Relaxed structures: Fm-3m Rb2Te(110) on Cmcm AgCuS(110)

2 cells of Rb2Te(110) on 3 of AgCuS(110), with [001] along [001]; the film is strained by −2.7% and −4.4% in the plane and +3.4% along its normal. The learned potential PET-MAD placed the film on the substrate, for up to three pairs of terminations. DFT then relaxed up to 6 Å on each side of the interface, with the rest of the substrate held and the rest of the film rigid, and the same atoms of each slab alone.

The interface (42 Ag, 42 Cu, 24 Rb, 42 S and 12 Te atoms), relaxed in r2SCAN+rVV10:
162
Lattice="0 8.1124 0 -11.6779 0 0 0 0 53.76" pbc="T T F"
Cu -10.643 6.071 6.608
Cu -6.751 6.071 6.608
Cu -2.858 6.071 6.608
S -8.697 6.085 7.32
S -4.804 6.085 7.32
S -0.912 6.085 7.32
Ag -11.603 0.081 8.107
Ag -7.71 0.081 8.107
Ag -3.818 0.081 8.107
Ag -11.601 3.973 8.109
Ag -7.709 3.973 8.109
Ag -3.816 3.973 8.109
S -10.273 2.026 8.646
S -6.38 2.026 8.646
S -2.487 2.026 8.646
Cu -8.852 6.08 9.604
Cu -4.96 6.08 9.604
Cu -1.067 6.08 9.604
Cu -8.316 2.025 9.859
Cu -4.424 2.025 9.859
Cu -0.531 2.025 9.859
S -10.777 6.085 10.722
S -6.884 6.085 10.722
S -2.992 6.085 10.722
Ag -9.611 0.04 11.365
Ag -5.718 0.04 11.365
Ag -1.826 0.04 11.365
Ag -9.606 4.019 11.368
Ag -5.713 4.019 11.368
Ag -1.821 4.019 11.368
S -8.349 2.028 12.097
S -4.457 2.028 12.097
S -0.564 2.028 12.097
Cu -10.756 6.084 12.967
Cu -6.864 6.084 12.967
Cu -2.971 6.084 12.967
Cu -10.28 2.028 13.246
Cu -6.387 2.028 13.246
Cu -2.494 2.028 13.246
S -8.794 6.084 14.116
S -4.901 6.084 14.116
S -1.009 6.084 14.116
Ag -11.512 0 14.804
Ag -7.619 0 14.804
Ag -3.727 0 14.804
Ag -11.512 4.056 14.804
Ag -7.619 4.056 14.804
Ag -3.727 4.056 14.804
S -10.337 2.028 15.492
S -6.445 2.028 15.492
S -2.552 2.028 15.492
Cu -8.851 6.084 16.361
Cu -4.959 6.084 16.361
Cu -1.066 6.084 16.361
Cu -8.375 2.028 16.641
Cu -4.482 2.028 16.641
Cu -0.59 2.028 16.641
S -10.782 6.084 17.511
S -6.889 6.084 17.511
S -2.997 6.084 17.511
Ag -9.607 0 18.198
Ag -5.714 0 18.198
Ag -1.822 0 18.198
Ag -9.607 4.056 18.198
Ag -5.714 4.056 18.198
Ag -1.822 4.056 18.198
S -8.432 2.028 18.886
S -4.54 2.028 18.886
S -0.647 2.028 18.886
Cu -10.839 6.084 19.756
Cu -6.947 6.084 19.756
Cu -3.054 6.084 19.756
Cu -10.363 2.028 20.035
Cu -6.47 2.028 20.035
Cu -2.577 2.028 20.035
S -8.877 6.084 20.905
S -4.984 6.084 20.905
S -1.092 6.084 20.905
Ag -11.595 0 21.593
Ag -7.702 0 21.593
Ag -3.81 0 21.593
Ag -11.595 4.056 21.593
Ag -7.702 4.056 21.593
Ag -3.81 4.056 21.593
S -10.42 2.028 22.281
S -6.528 2.028 22.281
S -2.635 2.028 22.281
Cu -8.934 6.084 23.151
Cu -5.042 6.084 23.151
Cu -1.149 6.084 23.151
Cu -8.458 2.028 23.43
Cu -4.565 2.028 23.43
Cu -0.673 2.028 23.43
S -10.865 6.084 24.3
S -6.972 6.084 24.3
S -3.08 6.084 24.3
Ag -2.067 3.891 24.755
Ag -5.692 4.072 25.018
Ag -9.651 8.075 25.041
Ag -9.585 4.134 25.113
Ag -5.666 8.049 25.052
Ag -1.736 7.95 25.336
S -8.434 2.042 25.644
S -4.527 2.015 25.695
S -0.669 2.039 25.681
Cu -0.185 5.619 26.197
Cu -2.829 5.744 26.55
Cu -6.708 6.029 26.617
Cu -10.285 1.962 26.885
Cu -6.435 1.958 26.857
Cu -2.517 2.009 26.949
S -8.897 5.9 27.209
Ag -8.246 0.035 27.745
S -4.821 5.689 27.681
Ag -11.222 7.639 27.759
Ag -3.794 7.847 28.003
Cu -0.428 3.39 28.117
S -1.144 5.489 28.147
Ag -7.625 4.042 28.175
S -10.942 1.702 29.021
Cu -5.03 1.9 29.006
S -2.889 1.736 29.13
S -7.18 1.803 29.111
Ag -10.297 5.193 29.202
Ag -3.756 4.22 29.464
Cu -9.241 2.828 29.963
Rb -6.46 6.819 30.535
Rb -1.042 7.41 31.09
Rb -0.881 3.02 31.645
Te -9.361 4.709 31.693
Te -3.643 5.18 31.996
Rb -6.29 2.875 32.058
Rb -9.479 6.898 34.643
Te -0.727 0.877 34.662
Te -6.62 0.895 34.886
Rb -9.536 2.921 34.882
Rb -3.618 2.975 34.912
Rb -3.699 7.034 34.887
Rb -6.583 2.895 37.896
Rb -0.744 2.895 37.896
Te -9.502 4.976 37.895
Te -3.663 4.976 37.895
Rb -6.583 7.058 37.896
Rb -0.744 7.058 37.896
Te -6.583 0.92 40.998
Te -0.744 0.92 40.998
Rb -9.502 3.002 40.999
Rb -3.663 3.002 40.999
Rb -9.502 6.951 40.999
Rb -3.663 6.951 40.999
Rb -6.584 2.893 44.057
Rb -0.745 2.893 44.057
Te -9.508 4.977 44.15
Te -3.669 4.977 44.15
Rb -6.585 7.059 44.057
Rb -0.746 7.059 44.057
Te -6.591 0.922 47.07
Te -0.752 0.922 47.07
Rb -9.509 2.9 47.17
Rb -3.67 2.9 47.17
Rb -9.507 7.057 47.169
Rb -3.668 7.057 47.169

The strained slab of Fm-3m Rb2Te(110) alone (24 Rb and 12 Te atoms), relaxed in r2SCAN+rVV10:
36
Lattice="0 8.1124 0 -11.6779 0 0 0 0 28.8" pbc="T T F"
Rb -6.564 3.012 6.688
Rb -0.732 3.016 6.679
Rb -6.568 6.966 6.679
Rb -0.725 6.964 6.682
Te -9.488 4.988 6.771
Te -3.65 4.989 6.782
Te -6.572 0.932 9.705
Te -0.726 0.932 9.703
Rb -9.489 3.01 9.781
Rb -3.648 3.003 9.789
Rb -9.485 6.963 9.786
Rb -3.641 6.971 9.79
Rb -6.579 2.905 12.847
Rb -0.74 2.905 12.847
Te -9.499 4.986 12.847
Te -3.66 4.986 12.847
Rb -6.579 7.068 12.847
Rb -0.74 7.068 12.847
Te -6.58 0.93 15.95
Te -0.741 0.93 15.95
Rb -9.499 3.012 15.95
Rb -3.66 3.012 15.95
Rb -9.499 6.961 15.95
Rb -3.66 6.961 15.95
Rb -6.58 2.903 19.009
Rb -0.741 2.903 19.009
Rb -6.582 7.069 19.009
Rb -0.743 7.069 19.009
Te -9.505 4.987 19.101
Te -3.666 4.987 19.101
Te -6.587 0.932 22.022
Te -0.748 0.932 22.022
Rb -9.505 2.91 22.121
Rb -3.666 2.91 22.121
Rb -9.503 7.067 22.121
Rb -3.664 7.067 22.121
